Relaxed point defects in Ca2TeSe (Pmmn)

Each is one defect in a periodic cell, named by the atoms that it adds and removes. Nearby atoms may have rearranged, and its site needn't be the most stable one. Unless it was free, the lattice is the bulk crystal's, which may come from another functional.

Ca in place of one Se atom (Ca25Se11Te12, charge +2), relaxed in r2SCAN+rVV10:
48
Lattice="0 6.1554 -8.6881 0 -6.1554 -8.6881 -12.9444 0 0" pbc="T T T"
Se -9.711 -1.578 -14.159
Se -1.097 -1.578 -14.16
Se -5.404 -1.498 -14.099
Ca -5.405 1.567 -14.058
Ca -9.724 1.54 -14.043
Ca -1.083 1.541 -14.042
Ca -11.878 -2.004 -12.327
Ca -7.554 -1.525 -12.119
Ca -3.253 -1.526 -12.119
Se -7.532 1.551 -12.041
Se -3.274 1.55 -12.046
Ca -11.875 0.877 -10.807
Ca -5.4 1.536 -9.986
Ca -9.717 -4.597 -9.918
Ca -5.403 -4.614 -9.913
Ca -1.092 -4.6 -9.917
Te -9.808 -1.39 -9.928
Te -1.001 -1.393 -9.926
Te -9.746 4.602 -9.85
Te -5.404 -1.525 -9.822
Te -5.405 4.605 -9.816
Te -1.063 4.598 -9.85
Ca -9.109 1.673 -9.679
Ca -1.699 1.67 -9.682
Te -11.875 1.555 -7.758
Te -11.877 -4.593 -7.636
Te -7.587 -4.595 -7.631
Te -3.22 -4.593 -7.629
Ca -11.877 -1.544 -7.461
Ca -7.532 -1.541 -7.481
Ca -3.279 -1.538 -7.479
Ca -11.876 4.646 -7.524
Ca -7.527 4.652 -7.478
Ca -3.281 4.653 -7.481
Te -7.361 1.543 -7.413
Te -3.44 1.546 -7.413
Se -9.709 -1.545 -5.455
Se -1.101 -1.545 -5.455
Se -5.403 -1.538 -5.409
Ca -9.683 1.479 -5.375
Ca -1.124 1.478 -5.375
Ca -5.403 1.561 -5.104
Ca -11.876 -1.535 -3.464
Ca -7.555 -1.517 -3.414
Ca -3.253 -1.519 -3.412
Se -11.876 1.383 -3.368
Se -7.614 1.56 -3.257
Se -3.193 1.559 -3.259

Ca in place of one Se atom (Ca25Se11Te12, charge +4), loosely relaxed in r2SCAN+rVV10:
48
Lattice="0 6.1554 -8.6881 0 -6.1554 -8.6881 -12.9444 0 0" pbc="T T T"
Se -9.707 -1.483 -14.154
Se -1.091 -1.482 -14.152
Ca -9.507 1.537 -14.22
Ca -1.28 1.536 -14.22
Se -5.393 -1.513 -14.104
Ca -5.386 1.531 -14.124
Ca -11.872 -1.816 -12.266
Ca -7.539 -1.535 -12.124
Ca -3.254 -1.534 -12.115
Se -7.494 1.532 -12.117
Se -3.268 1.53 -12.096
Ca -11.846 1.764 -10.357
Ca -5.397 -4.617 -9.971
Te -9.853 -1.287 -9.957
Ca -5.378 1.541 -10.005
Te -9.857 4.337 -9.971
Te -0.93 4.34 -9.97
Ca -9.739 -4.6 -9.921
Ca -1.053 -4.611 -9.921
Te -0.949 -1.32 -9.948
Te -5.405 -1.507 -9.831
Te -5.402 4.585 -9.834
Ca -8.831 1.505 -9.68
Ca -1.901 1.493 -9.648
Te -7.534 -4.626 -7.754
Te -3.254 -4.632 -7.753
Te -11.866 -4.628 -7.575
Ca -11.87 -1.554 -7.501
Ca -3.292 -1.555 -7.491
Ca -7.5 -1.548 -7.485
Te -11.887 1.528 -7.474
Ca -11.87 4.619 -7.47
Ca -7.495 4.612 -7.481
Ca -3.297 4.608 -7.485
Te -7.313 1.536 -7.318
Te -3.484 1.532 -7.32
Se -9.708 -1.597 -5.472
Se -1.087 -1.6 -5.469
Se -5.392 -1.58 -5.421
Ca -9.633 1.549 -5.32
Ca -1.169 1.547 -5.311
Ca -5.399 1.53 -5.022
Ca -11.869 -1.202 -3.619
Ca -7.535 -1.559 -3.445
Ca -3.254 -1.565 -3.436
Se -11.867 1.559 -3.305
Se -7.64 1.529 -3.216
Se -3.16 1.526 -3.214

Ca in place of one Se atom (Ca25Se11Te12, charge +3, atomic moments summing to 0.2 μB), loosely relaxed in r2SCAN+rVV10:
48
Lattice="0 6.1554 -8.6881 0 -6.1554 -8.6881 -12.9444 0 0" pbc="T T T"
Se -9.723 -1.538 -14.156
Se -1.084 -1.539 -14.157
Se -5.404 -1.489 -14.103
Ca -9.646 1.543 -14.118
Ca -1.158 1.543 -14.116
Ca -5.404 1.566 -14.065
Ca -11.875 -2.023 -12.343
Ca -7.545 -1.52 -12.129
Ca -3.261 -1.521 -12.129
Se -3.254 1.552 -12.051
Se -7.553 1.552 -12.049
Ca -11.875 0.801 -10.654
Ca -5.403 1.535 -9.988
Ca -9.718 -4.618 -9.924
Ca -5.403 -4.613 -9.937
Ca -1.091 -4.617 -9.924
Te -9.81 -1.373 -9.941
Te -0.995 -1.372 -9.941
Te -9.767 4.561 -9.87
Te -1.04 4.561 -9.869
Te -5.404 -1.519 -9.829
Te -5.406 4.6 -9.822
Ca -9.06 1.67 -9.651
Ca -1.749 1.67 -9.653
Te -7.566 -4.591 -7.669
Te -3.241 -4.591 -7.666
Te -11.878 1.564 -7.724
Te -11.877 -4.588 -7.621
Ca -7.509 -1.536 -7.471
Ca -3.3 -1.534 -7.472
Ca -11.875 4.654 -7.529
Ca -7.519 4.653 -7.482
Ca -3.291 4.654 -7.483
Ca -11.875 -1.548 -7.443
Te -7.347 1.547 -7.387
Te -3.459 1.549 -7.387
Se -9.715 -1.564 -5.452
Se -1.093 -1.564 -5.453
Se -5.404 -1.543 -5.401
Ca -9.663 1.479 -5.366
Ca -1.146 1.478 -5.364
Ca -5.404 1.562 -5.081
Ca -11.876 -1.476 -3.477
Ca -7.552 -1.519 -3.412
Ca -3.255 -1.519 -3.412
Se -11.876 1.39 -3.364
Se -7.624 1.564 -3.253
Se -3.185 1.564 -3.253

Ca in place of one Te atom (Ca25Se12Te11, charge +2), loosely relaxed in r2SCAN+rVV10:
48
Lattice="0 6.1554 -8.6881 0 -6.1554 -8.6881 -12.9444 0 0" pbc="T T T"
Se -5.395 -1.538 -14.072
Se -9.706 -1.537 -14.013
Se -1.083 -1.536 -14.011
Ca -9.783 1.536 -14.005
Ca -5.394 1.509 -13.991
Ca -1.006 1.539 -14.009
Ca -11.866 -1.544 -12.026
Ca -7.523 -1.522 -12.042
Ca -3.267 -1.52 -12.041
Se -7.597 1.505 -11.974
Se -3.193 1.507 -11.974
Se -11.867 1.509 -11.929
Ca -9.158 -4.725 -10.175
Ca -1.624 -4.725 -10.167
Ca -5.395 -4.625 -9.918
Ca -9.723 1.505 -9.908
Ca -5.395 1.523 -9.92
Ca -1.065 1.506 -9.908
Te -5.396 4.616 -9.753
Te -5.395 -1.563 -9.749
Te -9.753 4.666 -9.694
Te -1.036 4.666 -9.693
Te -9.811 -1.723 -9.639
Te -0.978 -1.724 -9.639
Ca -11.857 -4.174 -8.76
Te -7.581 -4.633 -7.561
Te -3.213 -4.633 -7.563
Te -7.61 1.515 -7.644
Te -3.18 1.514 -7.642
Te -11.867 1.651 -7.543
Ca -7.546 -1.556 -7.402
Ca -3.244 -1.557 -7.402
Ca -7.548 4.597 -7.414
Ca -3.242 4.598 -7.415
Ca -11.868 4.692 -7.32
Ca -11.868 -1.289 -7.183
Ca -5.395 1.515 -5.516
Se -5.394 -1.591 -5.382
Se -9.7 -1.522 -5.302
Se -1.09 -1.52 -5.301
Ca -9.693 1.562 -5.302
Ca -1.095 1.564 -5.301
Se -7.381 1.53 -3.482
Se -3.405 1.532 -3.478
Ca -7.514 -1.619 -3.351
Ca -11.867 -1.559 -3.288
Ca -3.276 -1.618 -3.348
Se -11.867 1.529 -3.082

Ca in place of one Te atom (Ca25Se12Te11, charge +4), loosely relaxed in r2SCAN+rVV10:
48
Lattice="0 6.1554 -8.6881 0 -6.1554 -8.6881 -12.9444 0 0" pbc="T T T"
Se -5.394 -1.528 -14.076
Se -9.719 -1.48 -14.027
Se -1.07 -1.48 -14.027
Ca -5.397 1.505 -13.945
Ca -9.562 1.529 -13.802
Ca -1.227 1.53 -13.803
Ca -11.867 -1.503 -12.062
Ca -7.487 -1.538 -12.048
Ca -3.302 -1.539 -12.047
Se -11.867 1.521 -11.993
Se -7.537 1.509 -11.862
Se -3.253 1.509 -11.863
Ca -9.001 -4.714 -10.168
Ca -1.789 -4.715 -10.163
Ca -5.394 -4.627 -9.92
Ca -9.737 1.543 -9.889
Ca -1.053 1.542 -9.89
Ca -5.394 1.524 -9.835
Te -5.395 -1.583 -9.738
Te -5.396 4.632 -9.737
Te -9.803 4.764 -9.659
Te -0.984 4.761 -9.66
Te -9.826 -1.782 -9.626
Te -0.961 -1.784 -9.624
Ca -11.864 -4.118 -9.235
Te -7.643 1.512 -7.654
Te -3.144 1.51 -7.654
Te -11.867 1.605 -7.569
Te -7.61 -4.636 -7.508
Te -3.185 -4.636 -7.505
Ca -7.527 -1.559 -7.391
Ca -3.261 -1.56 -7.392
Ca -7.536 4.594 -7.412
Ca -3.253 4.594 -7.413
Ca -11.867 4.536 -7.311
Ca -11.867 -1.269 -7.194
Ca -5.393 1.513 -5.575
Se -5.394 -1.606 -5.374
Se -9.72 -1.605 -5.32
Se -1.07 -1.606 -5.32
Ca -9.668 1.557 -5.32
Ca -1.12 1.558 -5.318
Se -7.345 1.528 -3.534
Se -3.441 1.53 -3.532
Ca -11.867 -1.553 -3.307
Ca -7.492 -1.595 -3.346
Ca -3.296 -1.593 -3.344
Se -11.864 1.535 -3.245

Ca in place of one Te atom (Ca25Se12Te11, charge +3, atomic moments summing to 0.2 μB), loosely relaxed in r2SCAN+rVV10:
48
Lattice="0 6.1554 -8.6881 0 -6.1554 -8.6881 -12.9444 0 0" pbc="T T T"
Se -5.395 -1.534 -14.077
Se -9.715 -1.514 -14.015
Se -1.074 -1.514 -14.015
Ca -5.395 1.505 -13.988
Ca -9.692 1.535 -13.919
Ca -1.097 1.536 -13.919
Ca -11.866 -1.521 -12.039
Ca -7.503 -1.527 -12.047
Ca -3.286 -1.527 -12.048
Se -11.866 1.511 -11.949
Se -7.576 1.502 -11.937
Se -3.214 1.502 -11.937
Ca -9.112 -4.742 -10.196
Ca -1.676 -4.742 -10.195
Ca -5.394 -4.63 -9.921
Ca -9.729 1.515 -9.898
Ca -5.394 1.518 -9.893
Ca -1.06 1.515 -9.898
Te -5.394 -1.576 -9.742
Te -5.395 4.618 -9.741
Te -9.764 4.688 -9.679
Te -1.024 4.687 -9.68
Te -9.813 -1.754 -9.623
Te -0.973 -1.754 -9.625
Ca -11.865 -4.068 -8.961
Te -7.607 -4.637 -7.554
Te -3.182 -4.639 -7.553
Te -7.622 1.509 -7.65
Te -3.168 1.507 -7.65
Te -11.867 1.657 -7.548
Ca -7.536 -1.561 -7.392
Ca -3.253 -1.562 -7.392
Ca -7.543 4.593 -7.414
Ca -3.246 4.592 -7.414
Ca -11.867 4.667 -7.325
Ca -11.867 -1.253 -7.168
Ca -5.394 1.509 -5.545
Se -5.394 -1.604 -5.377
Se -9.712 -1.55 -5.301
Se -1.077 -1.55 -5.3
Ca -9.679 1.57 -5.315
Ca -1.11 1.57 -5.314
Se -7.364 1.53 -3.506
Se -3.424 1.53 -3.506
Ca -11.867 -1.563 -3.278
Ca -7.502 -1.619 -3.346
Ca -3.287 -1.618 -3.345
Se -11.866 1.528 -3.102

Te in place of one Ca atom (Ca47Se24Te25, charge +2), relaxed in r2SCAN+rVV10:
96
Lattice="0 12.3108 -8.6881 0 12.3108 8.6881 12.9444 0 -8.6881" pbc="T T T"
Se 11.876 10.78 -14.081
Ca 11.852 13.813 -13.971
Ca 9.709 10.773 -12.051
Se 9.71 13.866 -11.974
Ca 7.549 7.7 -9.897
Ca 11.838 7.736 -9.939
Ca 7.554 13.844 -9.896
Ca 11.865 13.853 -9.903
Ca 11.863 20.002 -9.903
Te 3.225 10.769 -9.766
Te 7.551 10.771 -9.787
Te 11.877 10.775 -9.764
Te 7.509 16.928 -9.786
Te 11.858 16.927 -9.791
Te 11.958 4.617 -9.652
Te 9.727 1.544 -7.58
Te 5.394 7.688 -7.581
Te 9.725 7.689 -7.58
Te 1.08 13.947 -7.604
Te 5.376 13.854 -7.582
Te 9.708 13.854 -7.579
Te 9.705 20 -7.579
Ca 5.403 10.766 -7.456
Ca 9.699 10.776 -7.453
Ca 9.703 16.927 -7.461
Ca 9.699 23.077 -7.454
Ca 9.661 4.616 -7.429
Ca 1.079 10.732 -7.447
Ca 5.443 16.926 -7.429
Se 11.94 4.617 -5.465
Se 3.164 16.927 -5.466
Se 3.244 4.616 -5.368
Se 7.563 4.616 -5.384
Se 3.226 10.78 -5.393
Se 7.551 10.771 -5.378
Se 11.876 10.763 -5.393
Se 7.539 16.927 -5.382
Se 11.861 16.927 -5.369
Se 7.551 23.082 -5.378
Ca 7.552 1.525 -5.313
Ca 3.239 7.696 -5.31
Ca 7.551 7.707 -5.313
Ca 11.851 7.731 -5.283
Ca 3.251 13.811 -5.284
Ca 7.549 13.836 -5.313
Ca 11.866 13.848 -5.312
Ca 3.25 20.042 -5.283
Ca 7.548 20.017 -5.313
Ca 11.864 20.006 -5.312
Ca 1.08 4.616 -3.412
Ca 5.432 4.616 -3.419
Ca 1.077 10.774 -3.363
Ca 5.394 10.773 -3.364
Ca 9.709 10.77 -3.363
Ca 1.078 16.927 -3.351
Ca 9.674 16.928 -3.422
Ca 5.394 23.081 -3.364
Se 5.389 1.567 -3.282
Ca 9.684 4.616 -3.338
Se 1.079 7.673 -3.277
Se 5.388 7.665 -3.282
Se 9.709 7.677 -3.286
Se 1.079 13.857 -3.295
Se 5.394 13.866 -3.288
Se 9.714 13.878 -3.283
Ca 5.42 16.927 -3.339
Se 1.078 19.997 -3.295
Se 5.393 19.988 -3.287
Se 9.714 19.977 -3.283
Ca 3.264 1.497 -1.251
Ca 3.263 7.734 -1.251
Ca 11.839 13.81 -1.251
Ca 7.552 7.699 -1.208
Ca 7.55 13.844 -1.209
Ca 3.24 13.852 -1.219
Ca 3.239 20.002 -1.219
Te 3.224 10.772 -1.079
Te 7.55 10.771 -1.099
Te 11.877 10.771 -1.076
Te 3.248 16.927 -1.107
Te 7.596 16.929 -1.102
Te 3.145 4.614 -0.965
Te 1.079 7.601 1.084
Te 5.373 7.686 1.107
Te 1.082 13.859 1.107
Te 5.397 13.852 1.107
Te 1.079 19.994 1.108
Te 1.081 4.618 1.156
Ca 1.079 10.813 1.241
Ca 5.403 10.775 1.232
Ca 1.082 16.927 1.225
Ca 5.401 16.926 1.224
Se 3.227 10.763 3.295
Ca 3.241 13.847 3.377
Ca 1.077 10.77 5.325
Se 1.08 13.87 5.412
